Relaxed structures: P4/mmm Sr2Nb5O9(001) on Im-3m W(110)

5 cells of Sr2Nb5O9(001) on 12 of W(110), with [2-10] along [1-10]; the film is strained by +2.4% and −3.5% in the plane and +0.5% along its normal. The learned potential PET-MAD placed the film on the substrate, for up to three pairs of terminations. DFT then relaxed up to 6 Å on each side of the interface, with the rest of the substrate held and the rest of the film rigid, and the same atoms of each slab alone.

The interface (25 Nb, 45 O, 10 Sr and 72 W atoms), relaxed in r2SCAN+rVV10:
152
Lattice="-7.295 5.1584 0 -5.4713 -7.7376 0 0 0 38.4" pbc="T T F"
W -7.294 -6.445 7.308
W -4.559 -6.445 7.308
W -10.942 -3.866 7.308
W -8.206 -3.866 7.308
W -5.47 -3.866 7.308
W -2.735 -3.866 7.308
W -9.118 -1.287 7.308
W -6.382 -1.287 7.308
W -3.647 -1.287 7.308
W -0.911 -1.287 7.308
W -7.294 1.292 7.308
W -4.559 1.292 7.308
W -5.47 -7.736 9.459
W -9.118 -5.157 9.459
W -6.382 -5.157 9.459
W -3.646 -5.157 9.459
W -10.03 -2.578 9.459
W -7.294 -2.578 9.459
W -4.558 -2.578 9.459
W -1.823 -2.578 9.459
W -8.206 0.001 9.459
W -5.47 0.001 9.459
W -2.734 0.001 9.459
W -6.382 2.58 9.459
W -4.559 -6.448 11.687
W -8.207 -3.869 11.687
W -5.471 -3.869 11.687
W -2.736 -3.869 11.687
W -9.119 -1.29 11.687
W -6.383 -1.29 11.687
W -3.648 -1.29 11.687
W -0.912 -1.29 11.687
W -7.295 1.29 11.687
W -4.559 1.29 11.687
W -1.824 1.29 11.687
W -5.471 3.869 11.687
W -6.384 -5.151 13.922
W -3.655 -5.15 13.928
W -10.032 -2.577 13.907
W -7.292 -2.583 13.924
W -4.552 -2.58 13.933
W -1.832 -2.579 13.933
W -8.212 0.006 13.916
W -5.467 -0.006 13.916
W -2.729 -0.009 13.928
W -6.388 2.583 13.924
W -3.648 2.577 13.907
W -7.296 5.151 13.922
W -4.558 -6.419 16.131
W -8.205 -3.867 16.146
W -9.145 -1.276 16.111
W -6.382 -1.327 16.127
W -7.298 1.327 16.127
W -4.535 1.276 16.11
W -1.827 1.26 16.131
W -5.476 3.867 16.146
W -5.448 -3.871 16.192
W -2.754 -3.85 16.224
W -3.631 -1.309 16.224
W -0.937 -1.288 16.193
W -8.197 -0.02 18.223
W -5.482 0.02 18.222
W -6.43 -5.201 18.294
W -7.325 -2.601 18.321
W -12.723 -2.537 18.296
W -9.988 -2.508 18.295
W -3.693 2.509 18.293
W -6.356 2.6 18.323
W -3.682 -5.119 18.507
W -4.61 -2.533 18.542
W -2.704 -0.041 18.504
W -9.072 2.53 18.543
Nb -9.579 -3.875 20.627
Nb -5.643 -4.388 20.709
Nb -0.749 -0.778 20.71
Nb -4.856 -0.138 20.699
Nb -8.832 0.129 20.7
O -3.609 -4.85 20.817
O -5.037 -2.331 20.843
O -2.783 -0.315 20.821
O -8.65 2.322 20.843
O -5.932 -6.452 21.096
O -9.19 -1.827 21.128
O -4.499 1.817 21.132
O -7.602 -4.01 21.154
O -6.843 -0.006 21.177
O -6.086 3.997 21.151
Nb -3.549 -4.661 22.944
O -3.196 -2.584 22.935
Nb -2.843 -0.506 22.945
Nb -5.192 -2.343 22.982
Nb -8.496 2.333 22.982
Nb -5.932 -6.453 23.096
Nb -7.565 -4.122 23.142
O -7.198 -2.06 23.104
Nb -9.219 -1.811 23.138
O -11.22 -1.567 23.061
O -2.468 1.558 23.062
Nb -4.47 1.801 23.141
O -6.49 2.05 23.104
Nb -6.123 4.113 23.141
Nb -6.845 -0.005 23.164
Nb -5.559 -4.389 25.032
Nb -0.835 -0.781 25.032
Nb -4.831 -0.274 25.038
Nb -8.859 0.263 25.037
O -3.559 -4.635 25.14
Nb -9.581 -3.874 25.082
O -2.836 -0.534 25.141
O -5.157 -2.337 25.169
O -8.532 2.325 25.168
O -5.932 -6.454 25.27
O -7.563 -4.115 25.306
O -9.226 -1.802 25.303
O -6.845 -0.004 25.318
O -4.462 1.79 25.305
O -6.127 4.106 25.305
Sr -3.189 -2.576 26.965
Sr -7.201 -2.06 26.965
Sr -11.213 -1.545 26.965
Sr -2.459 1.551 26.965
Sr -6.472 2.066 26.965
O -5.575 -4.397 27.181
O -9.587 -3.881 27.181
O -0.833 -0.786 27.181
O -4.846 -0.27 27.181
O -8.858 0.246 27.181
O -5.932 -6.455 29.144
O -3.564 -4.642 29.142
Nb -5.568 -4.386 29.139
O -7.576 -4.126 29.142
Nb -9.581 -3.87 29.139
O -5.203 -2.328 29.144
O -9.215 -1.812 29.144
Nb -0.827 -0.775 29.139
O -2.834 -0.515 29.142
Nb -4.839 -0.259 29.139
O -6.846 0.001 29.142
Nb -8.851 0.256 29.139
O -4.473 1.799 29.144
O -8.485 2.314 29.144
O -6.117 4.127 29.142
Sr -3.187 -2.571 30.783
Sr -7.199 -2.055 30.783
Sr -11.211 -1.539 30.783
Sr -2.457 1.556 30.783
Sr -6.469 2.072 30.783
O -5.583 -4.413 31.098
O -9.595 -3.897 31.098
O -0.841 -0.802 31.098
O -4.853 -0.287 31.098
O -8.865 0.229 31.098

The strained slab of P4/mmm Sr2Nb5O9(001) alone (25 Nb, 45 O and 10 Sr atoms), relaxed in r2SCAN+rVV10:
80
Lattice="-7.295 5.1584 0 -5.4713 -7.7376 0 0 0 24" pbc="T T F"
O -5.936 -6.455 6.979
O -3.566 -4.649 6.964
O -7.578 -4.133 6.964
O -5.206 -2.328 6.979
O -9.219 -1.812 6.979
O -2.836 -0.522 6.964
O -6.848 -0.006 6.964
O -4.477 1.799 6.979
O -8.489 2.314 6.979
O -6.119 4.12 6.964
Nb -5.572 -4.391 7.064
Nb -9.584 -3.876 7.064
Nb -0.83 -0.78 7.064
Nb -4.842 -0.265 7.064
Nb -8.854 0.251 7.064
Nb -5.936 -6.455 9.021
Nb -3.565 -4.649 9.029
Nb -7.578 -4.133 9.029
Nb -5.207 -2.328 9.021
Nb -9.219 -1.811 9.021
Nb -2.835 -0.522 9.029
Nb -6.849 -0.006 9.029
Nb -4.477 1.8 9.021
Nb -8.49 2.315 9.021
Nb -6.119 4.12 9.029
O -3.201 -2.586 9.128
O -7.213 -2.07 9.128
O -11.225 -1.554 9.128
O -2.471 1.541 9.128
O -6.484 2.057 9.128
Nb -5.573 -4.392 11.066
Nb -9.585 -3.876 11.066
Nb -0.831 -0.781 11.066
Nb -4.843 -0.266 11.066
Nb -8.855 0.25 11.066
O -5.936 -6.456 11.212
O -3.566 -4.649 11.198
O -7.579 -4.133 11.198
O -5.207 -2.329 11.212
O -9.219 -1.813 11.212
O -2.837 -0.522 11.198
O -6.849 -0.006 11.198
O -4.477 1.798 11.212
O -8.49 2.314 11.212
O -6.12 4.12 11.198
Sr -3.194 -2.578 12.936
Sr -7.206 -2.062 12.936
Sr -11.218 -1.546 12.936
Sr -2.464 1.549 12.936
Sr -6.476 2.065 12.936
O -5.58 -4.399 13.152
O -9.592 -3.883 13.152
O -0.838 -0.788 13.152
O -4.85 -0.272 13.152
O -8.862 0.244 13.152
O -5.937 -6.456 15.115
O -3.568 -4.644 15.112
Nb -5.573 -4.388 15.11
O -7.58 -4.128 15.112
Nb -9.585 -3.872 15.11
O -5.207 -2.33 15.115
O -9.219 -1.814 15.115
Nb -0.831 -0.777 15.11
O -2.839 -0.517 15.112
Nb -4.843 -0.261 15.11
O -6.851 -0.001 15.112
Nb -8.856 0.255 15.11
O -4.478 1.797 15.115
O -8.49 2.313 15.115
O -6.121 4.125 15.112
Sr -3.191 -2.573 16.753
Sr -7.203 -2.057 16.753
Sr -11.216 -1.541 16.753
Sr -2.462 1.554 16.753
Sr -6.474 2.07 16.753
O -5.587 -4.415 17.068
O -9.6 -3.899 17.068
O -0.846 -0.804 17.068
O -4.858 -0.288 17.068
O -8.87 0.228 17.068

The interface (25 Nb, 45 O, 10 Sr and 72 W atoms), relaxed in r2SCAN+rVV10:
152
Lattice="-7.295 5.1584 0 -5.4713 -7.7376 0 0 0 38.4" pbc="T T F"
W -7.294 -6.445 7.013
W -4.559 -6.445 7.013
W -10.942 -3.866 7.013
W -8.206 -3.866 7.013
W -5.47 -3.866 7.013
W -2.735 -3.866 7.013
W -9.118 -1.287 7.013
W -6.382 -1.287 7.013
W -3.647 -1.287 7.013
W -0.911 -1.287 7.013
W -7.294 1.292 7.013
W -4.559 1.292 7.013
W -5.47 -7.736 9.164
W -9.118 -5.157 9.164
W -6.382 -5.157 9.164
W -3.646 -5.157 9.164
W -10.03 -2.578 9.164
W -7.294 -2.578 9.164
W -4.558 -2.578 9.164
W -1.823 -2.578 9.164
W -8.206 0.001 9.164
W -5.47 0.001 9.164
W -2.734 0.001 9.164
W -6.382 2.58 9.164
W -4.559 -6.448 11.392
W -8.207 -3.869 11.392
W -5.471 -3.869 11.392
W -2.736 -3.869 11.392
W -9.119 -1.29 11.392
W -6.383 -1.29 11.392
W -3.648 -1.29 11.392
W -0.912 -1.29 11.392
W -7.295 1.29 11.392
W -4.559 1.29 11.392
W -1.824 1.29 11.392
W -5.471 3.869 11.392
W -6.383 -5.164 13.626
W -10.032 -2.578 13.627
W -7.296 -2.579 13.621
W -4.56 -2.579 13.627
W -1.824 -2.58 13.632
W -10.942 -0.004 13.622
W -8.206 -0.003 13.628
W -5.472 -0.002 13.629
W -2.736 -0.002 13.625
W 0 -0.001 13.63
W -6.384 2.577 13.627
W -3.649 2.575 13.631
W -8.213 -3.875 15.846
W -5.47 -3.874 15.84
W -10.946 -3.865 15.868
W -11.853 -1.301 15.877
W -9.121 -1.291 15.867
W -6.387 -1.284 15.87
W -3.654 -1.293 15.872
W -0.913 -1.289 15.871
W -10.025 1.287 15.854
W -7.294 1.279 15.872
W -4.559 1.282 15.873
W -1.817 1.286 15.878
W -6.369 -5.151 18.023
W -7.309 -2.59 17.979
W -4.573 -2.6 18.009
W -1.825 -2.572 18.026
W -10.932 -0.003 18.015
W -2.745 -0.01 18.048
W -6.378 2.58 17.993
W -3.642 2.565 18.035
W -10.039 -2.592 18.07
W -8.207 0 18.091
W -5.466 -0.002 18.117
W -0.018 -0.015 18.123
Sr -7.146 -1.784 21.222
Sr -6.511 2.112 21.218
Sr -7.682 -5.865 21.291
Sr -3.323 -2.283 21.309
Sr -11.118 -1.256 21.275
O -0.485 -0.069 21.333
O -5.469 -3.808 21.389
O -9.398 -3.079 21.414
O -5.106 -0.084 21.362
O -8.467 0.409 21.393
O -2.732 -0.173 23.029
O -4.35 2.172 23.041
Nb -0.709 -0.466 23.147
O -8.383 2.706 23.06
O -3.433 -4.312 23.165
Nb -9.484 -3.557 23.21
Nb -4.747 0.076 23.203
Nb -8.742 0.556 23.247
O -5.795 -6.04 23.334
Nb -5.465 -4.056 23.25
O -7.467 -3.813 23.311
O -11.476 -3.302 23.349
O -5.058 -1.939 23.428
O -9.088 -1.405 23.527
O -6.721 0.401 23.537
O -5.388 -3.973 25.228
O -9.456 -3.573 25.208
Sr -7.096 -1.736 25.227
Sr -11.124 -1.217 25.241
O -0.793 -0.396 25.156
O -4.554 0.239 25.192
O -8.785 0.843 25.218
Sr -7.836 -5.851 25.275
Sr -3.09 -2.204 25.286
Sr -6.383 2.409 25.255
O -5.804 -6.048 27.131
O -3.433 -4.243 27.13
O -7.446 -3.727 27.13
O -11.458 -3.211 27.13
O -5.074 -1.921 27.131
O -9.087 -1.405 27.131
O -2.704 -0.116 27.13
O -6.716 0.4 27.13
O -4.345 2.206 27.131
O -8.357 2.722 27.131
Nb -5.438 -3.983 27.269
Nb -9.45 -3.467 27.269
Nb -0.696 -0.372 27.269
Nb -4.708 0.144 27.269
Nb -8.721 0.66 27.269
O -7.809 -5.79 29.19
O -3.068 -2.179 29.19
O -7.08 -1.664 29.19
O -11.092 -1.148 29.19
O -6.35 2.463 29.19
Nb -5.804 -6.056 29.331
Nb -3.43 -4.243 29.318
Nb -7.442 -3.727 29.318
Nb -11.455 -3.211 29.318
Nb -5.075 -1.929 29.331
Nb -9.087 -1.413 29.331
Nb -2.7 -0.116 29.318
Nb -6.713 0.4 29.318
Nb -4.345 2.197 29.331
Nb -8.357 2.713 29.331
Nb -5.435 -3.976 31.275
Nb -9.447 -3.461 31.275
Nb -0.693 -0.366 31.275
Nb -4.706 0.15 31.275
Nb -8.718 0.666 31.275
O -5.807 -6.046 31.378
O -3.432 -4.243 31.404
O -7.444 -3.727 31.404
O -11.456 -3.212 31.404
O -5.077 -1.919 31.378
O -9.089 -1.403 31.378
O -2.702 -0.117 31.404
O -6.714 0.399 31.404
O -4.348 2.208 31.378
O -8.36 2.724 31.378

The strained slab of P4/mmm Sr2Nb5O9(001) alone (25 Nb, 45 O and 10 Sr atoms), relaxed in r2SCAN+rVV10:
80
Lattice="-7.295 5.1584 0 -5.4713 -7.7376 0 0 0 24" pbc="T T F"
O -9.335 -3.111 6.939
O -5.258 -3.737 6.991
O -0.987 -0.595 6.981
O -4.456 -0.017 6.98
O -8.873 0.736 6.99
Sr -3.107 -2.226 7.213
Sr -7.095 -1.816 7.217
Sr -10.896 -1.064 7.199
Sr -2.443 1.64 7.165
Sr -6.576 2.436 7.215
O -5.785 -6.08 8.726
O -11.471 -3.237 8.742
O -6.724 0.362 8.735
O -4.396 2.206 8.706
O -7.456 -3.821 8.83
Nb -9.463 -3.523 8.837
Nb -5.452 -4.045 8.899
Nb -0.698 -0.389 8.911
Nb -4.734 0.1 8.908
O -3.436 -4.297 9.03
O -9.049 -1.4 8.992
Nb -8.724 0.624 8.952
O -8.357 2.696 9.019
O -5.093 -1.924 9.051
O -2.705 -0.093 9.093
O -9.482 -3.514 10.808
O -5.503 -4.065 10.857
O -0.591 -0.322 10.858
O -4.787 0.256 10.853
O -8.634 0.653 10.886
Sr -7.809 -5.798 11.114
Sr -3.069 -2.188 11.072
Sr -7.077 -1.681 11.107
Sr -11.085 -1.16 11.111
Sr -6.358 2.465 11.137
O -5.8 -6.048 12.81
O -3.429 -4.243 12.809
O -7.441 -3.727 12.809
O -11.454 -3.211 12.809
O -5.07 -1.921 12.81
O -9.082 -1.405 12.81
O -2.7 -0.116 12.809
O -6.712 0.4 12.809
O -4.341 2.206 12.81
O -8.353 2.722 12.81
Nb -5.434 -3.983 12.948
Nb -9.446 -3.467 12.948
Nb -0.692 -0.372 12.948
Nb -4.704 0.144 12.948
Nb -8.717 0.66 12.948
O -7.805 -5.79 14.869
O -3.063 -2.18 14.869
O -7.076 -1.664 14.869
O -11.088 -1.148 14.869
O -6.346 2.463 14.869
Nb -5.8 -6.056 15.011
Nb -3.426 -4.243 14.997
Nb -7.438 -3.727 14.997
Nb -11.451 -3.211 14.997
Nb -5.071 -1.93 15.011
Nb -9.083 -1.414 15.011
Nb -2.696 -0.116 14.997
Nb -6.709 0.4 14.997
Nb -4.341 2.197 15.011
Nb -8.353 2.713 15.011
Nb -5.431 -3.977 16.954
Nb -9.443 -3.461 16.954
Nb -0.689 -0.366 16.954
Nb -4.702 0.15 16.954
Nb -8.714 0.666 16.954
O -5.803 -6.046 17.057
O -3.427 -4.243 17.083
O -7.44 -3.728 17.083
O -11.452 -3.212 17.083
O -5.073 -1.919 17.057
O -9.085 -1.403 17.057
O -2.698 -0.117 17.083
O -6.71 0.399 17.083
O -4.344 2.208 17.057
O -8.356 2.723 17.057
